Relaxed structures from a DFT study of the reaction Si2H6(g) → Si2H5* + H* (dissociative adsorption) at the two atoms of one dimer (bare Ge and bare Ge) on clean Ge0.875Sn0.125(001)-2×1, strained to the lattice of Ge (−1.9%)

They can include metastable forms and reference structures, such as a clean host or a free molecule. Learned potentials proposed many of the starting structures, and made any amorphous part.

A slab (Ge99H38Si2Sn13), relaxed in r2SCAN+rVV10 with the first 64 atoms held:
152
Lattice="16.001 0 0 0 16.001 0 0 0 27.5" pbc="T T F"
H 14.001 0.708 6
H 14.001 3.292 6
H 14.001 4.708 6
H 14.001 7.292 6
H 2 0.843 6.119
H 6 0.843 6.119
H 10.001 0.843 6.119
H 2 3.157 6.119
H 6 3.157 6.119
H 10.001 3.157 6.119
H 2 4.844 6.119
H 6 4.844 6.119
H 10.001 4.844 6.119
H 2 7.157 6.119
H 6 7.157 6.119
H 10.001 7.157 6.119
H 2 8.844 6.119
H 6 8.844 6.119
H 10.001 8.844 6.119
H 14.001 8.844 6.119
H 2 11.157 6.119
H 6 11.157 6.119
H 10.001 11.157 6.119
H 14.001 11.157 6.119
H 2 12.844 6.119
H 6 12.844 6.119
H 10.001 12.844 6.119
H 14.001 12.844 6.119
H 2 15.158 6.119
H 6 15.158 6.119
H 10.001 15.158 6.119
H 14.001 15.158 6.119
Ge 2 2 7.136
Ge 6 2 7.136
Ge 10.001 2 7.136
Sn 14.001 2 7.136
Ge 2 6 7.136
Ge 6 6 7.136
Ge 10.001 6 7.136
Sn 14.001 6 7.136
Ge 2 10.001 7.136
Ge 6 10.001 7.136
Ge 10.001 10.001 7.136
Ge 14.001 10.001 7.136
Ge 2 14.001 7.136
Ge 6 14.001 7.136
Ge 10.001 14.001 7.136
Ge 14.001 14.001 7.136
Ge 0 2 8.596
Sn 4 2 8.596
Ge 8.001 2 8.596
Ge 12.001 2 8.596
Sn 0 6 8.596
Ge 4 6 8.596
Ge 8.001 6 8.596
Ge 12.001 6 8.596
Ge 0 10.001 8.596
Ge 4 10.001 8.596
Ge 8.001 10.001 8.596
Ge 12.001 10.001 8.596
Ge 0 14.001 8.596
Ge 4 14.001 8.596
Ge 8.001 14.001 8.596
Ge 12.001 14.001 8.596
Ge 8.017 0.004 10.027
Ge 12.047 0.003 10.032
Ge 15.943 0 10.004
Ge 7.837 4.007 9.994
Ge 12.041 3.983 9.999
Ge 4.042 7.998 10.014
Ge 12.013 8.005 9.99
Ge 4.016 12.008 9.997
Ge 7.983 12.003 10.006
Ge 12.047 11.997 10.006
Ge 15.969 12.001 10.021
Ge 15.954 3.901 10.126
Ge 3.952 4.1 10.114
Ge 0.112 8.107 10.077
Sn 8.004 7.989 10.205
Sn 4.088 15.905 10.285
Ge 10.03 11.964 11.345
Ge 2.089 8.04 11.444
Ge 1.992 12.023 11.386
Ge 10.033 15.943 11.378
Ge 14.01 0 11.538
Ge 13.947 3.869 11.536
Ge 1.94 4.012 11.481
Sn 9.935 3.955 11.502
Ge 13.996 12.042 11.529
Ge 5.997 12.089 11.481
Ge 1.844 15.996 11.495
Ge 5.917 4.035 11.57
Ge 5.874 7.937 11.65
Ge 10.187 8.013 11.568
Sn 14.048 8.094 11.605
Ge 6.223 15.996 11.735
Ge 10.019 13.936 12.731
Ge 2.033 10.048 12.839
Ge 1.941 13.999 12.844
Ge 1.922 1.993 12.861
Ge 1.964 6.034 12.863
Ge 10.137 10.066 12.856
Ge 9.985 1.79 12.957
Ge 5.919 2.053 13.042
Ge 10.1 6.062 13.008
Ge 14.004 14.015 12.978
Ge 13.955 1.949 13.06
Ge 5.884 5.975 13.114
Ge 14.016 10.179 13.144
Ge 6.069 13.965 13.102
Sn 13.968 5.87 13.228
Sn 6.01 10.063 13.163
Ge 11.934 14.148 14.305
Ge 3.867 1.889 14.382
Ge 0.016 2.127 14.444
Ge 0.115 10.179 14.419
Ge 8.186 13.846 14.383
Ge 0.015 13.858 14.416
Ge 3.914 14.074 14.37
Ge 11.915 1.841 14.476
Ge 3.847 6.143 14.477
Ge 12.001 9.938 14.52
Ge 8.292 10.237 14.463
Ge 0.171 5.829 14.588
Sn 8.049 5.954 14.644
Ge 3.82 9.89 14.581
Sn 7.941 2.187 14.728
Ge 11.87 6.14 14.742
Ge 2.989 3.991 15.222
Ge 11.082 12.064 15.229
Ge 0.943 8.024 15.272
Ge 2.924 12.024 15.261
Ge 9.06 15.931 15.298
Ge 0.853 15.984 15.259
Ge 10.986 3.965 15.373
Ge 9.087 8.203 15.526
Ge 0.666 3.926 16.131
Ge 3.289 7.989 16.116
Ge 0.547 12.027 16.082
Ge 8.739 12.084 16.082
Ge 11.485 15.911 16.059
H 6.127 8.055 16.191
Ge 11.53 8.145 16.26
Sn 3.416 15.974 16.262
Ge 8.729 4.062 16.423
H 5.695 11.515 16.927
H 8.194 8.609 17.291
Si 6.664 8.532 17.484
Si 5.815 10.628 18.111
H 6.48 7.486 18.521
H 4.464 10.4 18.686
H 6.691 11.248 19.133

A slab (Ge99H38Si2Sn13), relaxed in r2SCAN+rVV10 with the first 64 atoms held:
152
Lattice="16.001 0 0 0 16.001 0 0 0 27.5" pbc="T T F"
H 14.001 0.708 6
H 14.001 3.292 6
H 14.001 4.708 6
H 14.001 7.292 6
H 2 0.843 6.119
H 6 0.843 6.119
H 10.001 0.843 6.119
H 2 3.157 6.119
H 6 3.157 6.119
H 10.001 3.157 6.119
H 2 4.844 6.119
H 6 4.844 6.119
H 10.001 4.844 6.119
H 2 7.157 6.119
H 6 7.157 6.119
H 10.001 7.157 6.119
H 2 8.844 6.119
H 6 8.844 6.119
H 10.001 8.844 6.119
H 14.001 8.844 6.119
H 2 11.157 6.119
H 6 11.157 6.119
H 10.001 11.157 6.119
H 14.001 11.157 6.119
H 2 12.844 6.119
H 6 12.844 6.119
H 10.001 12.844 6.119
H 14.001 12.844 6.119
H 2 15.158 6.119
H 6 15.158 6.119
H 10.001 15.158 6.119
H 14.001 15.158 6.119
Ge 2 2 7.136
Ge 6 2 7.136
Ge 10.001 2 7.136
Sn 14.001 2 7.136
Ge 2 6 7.136
Ge 6 6 7.136
Ge 10.001 6 7.136
Sn 14.001 6 7.136
Ge 2 10.001 7.136
Ge 6 10.001 7.136
Ge 10.001 10.001 7.136
Ge 14.001 10.001 7.136
Ge 2 14.001 7.136
Ge 6 14.001 7.136
Ge 10.001 14.001 7.136
Ge 14.001 14.001 7.136
Ge 0 2 8.596
Sn 4 2 8.596
Ge 8.001 2 8.596
Ge 12.001 2 8.596
Sn 0 6 8.596
Ge 4 6 8.596
Ge 8.001 6 8.596
Ge 12.001 6 8.596
Ge 0 10.001 8.596
Ge 4 10.001 8.596
Ge 8.001 10.001 8.596
Ge 12.001 10.001 8.596
Ge 0 14.001 8.596
Ge 4 14.001 8.596
Ge 8.001 14.001 8.596
Ge 12.001 14.001 8.596
Ge 8.011 0.003 10.022
Ge 12.042 0.004 10.034
Ge 15.94 -0.001 10.004
Ge 7.84 4.006 9.989
Ge 12.04 3.99 10.004
Ge 4.045 7.997 10.013
Ge 12.012 8.004 9.998
Ge 4.017 12.007 9.998
Ge 7.984 12.004 10.004
Ge 12.047 11.996 10.01
Ge 15.971 12 10.022
Ge 15.955 3.899 10.123
Ge 3.956 4.097 10.109
Ge 0.115 8.108 10.08
Sn 8.01 7.993 10.203
Sn 4.084 15.904 10.285
Ge 10.027 11.985 11.348
Ge 2.095 8.045 11.444
Ge 1.993 12.022 11.388
Ge 10.021 15.965 11.373
Ge 13.953 3.865 11.538
Ge 1.945 4.006 11.471
Sn 9.928 4.008 11.507
Ge 14.001 12.036 11.534
Ge 6.001 12.084 11.481
Ge 1.841 15.996 11.496
Ge 14.007 15.995 11.541
Ge 5.922 4.02 11.56
Ge 5.882 7.933 11.645
Ge 10.182 8.043 11.581
Sn 14.05 8.087 11.612
Ge 6.221 15.985 11.729
Ge 10.02 13.962 12.729
Ge 1.975 6.026 12.843
Ge 1.94 13.999 12.844
Ge 9.989 1.828 12.927
Ge 1.925 1.993 12.859
Ge 2.048 10.053 12.85
Ge 10.137 10.096 12.874
Ge 5.932 2.04 13.035
Ge 10.091 6.113 13.044
Ge 14.005 14.008 12.983
Ge 13.96 1.944 13.063
Ge 5.901 5.961 13.091
Ge 6.073 13.957 13.102
Sn 13.996 5.86 13.237
Sn 6.027 10.056 13.161
Ge 14.035 10.17 13.154
Ge 11.929 14.121 14.305
Ge 11.899 1.807 14.444
Ge 3.879 1.874 14.371
Ge 0.023 2.12 14.448
Ge 3.865 6.139 14.443
Ge 0.135 10.162 14.436
Ge 8.19 13.808 14.387
Ge 0.017 13.851 14.42
Ge 3.915 14.064 14.365
Ge 12.019 9.928 14.528
Ge 8.285 10.196 14.505
Ge 0.209 5.835 14.58
Ge 3.85 9.885 14.593
Sn 7.966 2.157 14.704
Sn 8.001 5.89 14.707
Ge 11.877 6.095 14.726
Ge 3.028 3.987 15.203
Ge 1.008 8.017 15.289
Ge 2.933 12.012 15.263
Ge 11.076 12.037 15.254
Ge 9.067 15.891 15.295
Ge 0.86 15.976 15.259
Ge 9.12 8.124 15.417
Ge 11.029 3.914 15.473
Ge 11.488 15.897 16.047
Ge 0.712 3.926 16.109
Ge 3.367 7.969 16.114
Ge 0.556 12.022 16.087
Ge 8.725 12.064 16.114
Ge 11.5 8.102 16.211
Sn 3.423 15.967 16.258
Ge 8.699 3.995 16.476
H 13.93 2.745 16.878
H 14.373 6.416 17.023
H 11.789 3.762 17.293
Si 13.201 3.57 17.866
Si 14.071 5.7 18.288
H 12.974 2.792 19.109
H 15.306 5.564 19.099
H 13.053 6.459 19.058

A slab (Ge99H38Si2Sn13), relaxed in r2SCAN+rVV10 with the first 64 atoms held:
152
Lattice="16.001 0 0 0 16.001 0 0 0 27.5" pbc="T T F"
H 14.001 0.708 6
H 14.001 3.292 6
H 14.001 4.708 6
H 14.001 7.292 6
H 2 0.843 6.119
H 6 0.843 6.119
H 10.001 0.843 6.119
H 2 3.157 6.119
H 6 3.157 6.119
H 10.001 3.157 6.119
H 2 4.844 6.119
H 6 4.844 6.119
H 10.001 4.844 6.119
H 2 7.157 6.119
H 6 7.157 6.119
H 10.001 7.157 6.119
H 2 8.844 6.119
H 6 8.844 6.119
H 10.001 8.844 6.119
H 14.001 8.844 6.119
H 2 11.157 6.119
H 6 11.157 6.119
H 10.001 11.157 6.119
H 14.001 11.157 6.119
H 2 12.844 6.119
H 6 12.844 6.119
H 10.001 12.844 6.119
H 14.001 12.844 6.119
H 2 15.158 6.119
H 6 15.158 6.119
H 10.001 15.158 6.119
H 14.001 15.158 6.119
Ge 2 2 7.136
Ge 6 2 7.136
Ge 10.001 2 7.136
Sn 14.001 2 7.136
Ge 2 6 7.136
Ge 6 6 7.136
Ge 10.001 6 7.136
Sn 14.001 6 7.136
Ge 2 10.001 7.136
Ge 6 10.001 7.136
Ge 10.001 10.001 7.136
Ge 14.001 10.001 7.136
Ge 2 14.001 7.136
Ge 6 14.001 7.136
Ge 10.001 14.001 7.136
Ge 14.001 14.001 7.136
Ge 0 2 8.596
Sn 4 2 8.596
Ge 8.001 2 8.596
Ge 12.001 2 8.596
Sn 0 6 8.596
Ge 4 6 8.596
Ge 8.001 6 8.596
Ge 12.001 6 8.596
Ge 0 10.001 8.596
Ge 4 10.001 8.596
Ge 8.001 10.001 8.596
Ge 12.001 10.001 8.596
Ge 0 14.001 8.596
Ge 4 14.001 8.596
Ge 8.001 14.001 8.596
Ge 12.001 14.001 8.596
Ge 8.016 0.005 10.026
Ge 12.048 0.004 10.031
Ge 15.942 0 10.003
Ge 7.838 4.006 9.992
Ge 12.042 3.983 10
Ge 4.044 7.999 10.015
Ge 12.011 8.007 9.994
Ge 4.015 12.008 9.997
Ge 7.982 12.003 10.005
Ge 12.042 11.993 10.012
Ge 15.967 12.001 10.02
Ge 15.954 3.9 10.123
Ge 3.952 4.099 10.112
Ge 0.115 8.108 10.078
Sn 8.008 7.989 10.206
Sn 4.086 15.906 10.285
Ge 2.093 8.049 11.446
Ge 1.99 12.028 11.384
Ge 10.022 11.953 11.355
Ge 10.034 15.942 11.375
Ge 1.843 0.001 11.494
Ge 13.951 3.87 11.536
Ge 1.94 4.015 11.477
Sn 9.935 3.954 11.5
Ge 13.996 12.038 11.532
Ge 5.998 12.091 11.48
Ge 14.01 15.998 11.539
Ge 5.919 4.033 11.564
Ge 10.186 8.014 11.578
Sn 14.049 8.096 11.606
Ge 5.878 7.936 11.65
Ge 6.222 15.996 11.732
Ge 10.021 13.935 12.726
Ge 2.036 10.061 12.843
Ge 1.939 14.005 12.841
Ge 1.922 1.998 12.859
Ge 1.963 6.036 12.855
Ge 10.119 10.059 12.885
Ge 9.988 1.788 12.956
Ge 5.916 2.054 13.037
Ge 10.098 6.058 13.01
Ge 14.001 14.012 12.979
Ge 13.959 1.948 13.057
Ge 5.884 5.969 13.106
Ge 6.068 13.967 13.1
Sn 13.98 5.871 13.228
Sn 6.015 10.065 13.162
Ge 14.019 10.176 13.153
Ge 11.929 14.139 14.306
Ge 3.866 1.892 14.381
Ge 0.017 2.127 14.444
Ge 0.123 10.171 14.428
Ge 0.014 13.857 14.414
Ge 8.189 13.853 14.373
Ge 3.912 14.076 14.366
Ge 11.92 1.836 14.473
Ge 3.848 6.143 14.46
Ge 12.001 9.938 14.528
Ge 8.267 10.255 14.514
Ge 0.184 5.838 14.592
Sn 8.041 5.957 14.645
Ge 3.835 9.897 14.584
Sn 7.937 2.19 14.722
Ge 11.877 6.135 14.734
Ge 2.991 3.996 15.221
Ge 11.07 12.06 15.244
Ge 0.986 8.024 15.283
Ge 2.926 12.025 15.258
Ge 9.062 15.938 15.288
Ge 0.852 15.983 15.256
Ge 11 3.959 15.369
Ge 9.071 8.202 15.526
Ge 0.666 3.928 16.13
Ge 3.345 7.989 16.108
Ge 0.551 12.029 16.081
Ge 8.722 12.118 16.108
Ge 11.484 15.908 16.056
Ge 11.513 8.134 16.243
Sn 3.415 15.977 16.259
Ge 8.74 4.057 16.411
H 5.784 5.755 17.152
H 8.062 8.434 17.257
H 9.327 6.74 18.425
Si 6.153 6.188 18.524
Si 8.076 7.53 18.495
H 5.032 6.947 19.129
H 6.456 4.995 19.354
H 8.145 8.476 19.638
